Relaxed structures from a DFT study of a stack of WSe2, MoSe2 and WSe2 (bottom to top) in AbA BaB AbA stacking; sites lettered from the bottom, anions in capitals, strained to a common lattice

They can include metastable forms, forms that only their symmetry keeps from distorting, and reference structures, such as a clean host or a free molecule. Many lattices were held, and may come from another functional.

A free-standing sheet (1 Mo, 6 Se and 2 W atoms), relaxed in r2SCAN+rVV10:
9
Lattice="2.8604 -1.6514 0 2.8604 1.6514 0 0 0 31" pbc="T T F"
Se 0 0 7.242
W 1.907 0 8.909
Se 0 0 10.577
Se 1.907 0 13.839
Mo 0 0 15.5
Se 1.907 0 17.161
Se 0 0 20.423
W 1.907 0 22.091
Se 0 0 23.758

A free-standing sheet (1 Mo, 6 Se and 2 W atoms), relaxed in rev-vdW-DF2:
9
Lattice="2.8555 -1.6486 0 2.8555 1.6486 0 0 0 31" pbc="T T F"
Se 0 0 7.276
W 1.904 0 8.962
Se 0 0 10.652
Se 1.904 0 13.821
Mo 0 0 15.5
Se 1.904 0 17.179
Se 0 0 20.348
W 1.904 0 22.038
Se 0 0 23.724

A free-standing sheet (1 Mo, 6 Se and 2 W atoms), relaxed in optB86b-vdW:
9
Lattice="2.8534 -1.6474 0 2.8534 1.6474 0 0 0 31" pbc="T T F"
Se 0 0 7.262
W 1.902 0 8.949
Se 0 0 10.64
Se 1.902 0 13.82
Mo 0 0 15.5
Se 1.902 0 17.18
Se 0 0 20.36
W 1.902 0 22.051
Se 0 0 23.738

A free-standing sheet (1 Mo, 6 Se and 2 W atoms), relaxed in LDA:
9
Lattice="2.8144 -1.6249 0 2.8144 1.6249 0 0 0 31" pbc="T T F"
Se 0 0 7.431
W 1.876 0 9.102
Se 0 0 10.777
Se 1.876 0 13.837
Mo 0 0 15.5
Se 1.876 0 17.163
Se 0 0 20.223
W 1.876 0 21.898
Se 0 0 23.569
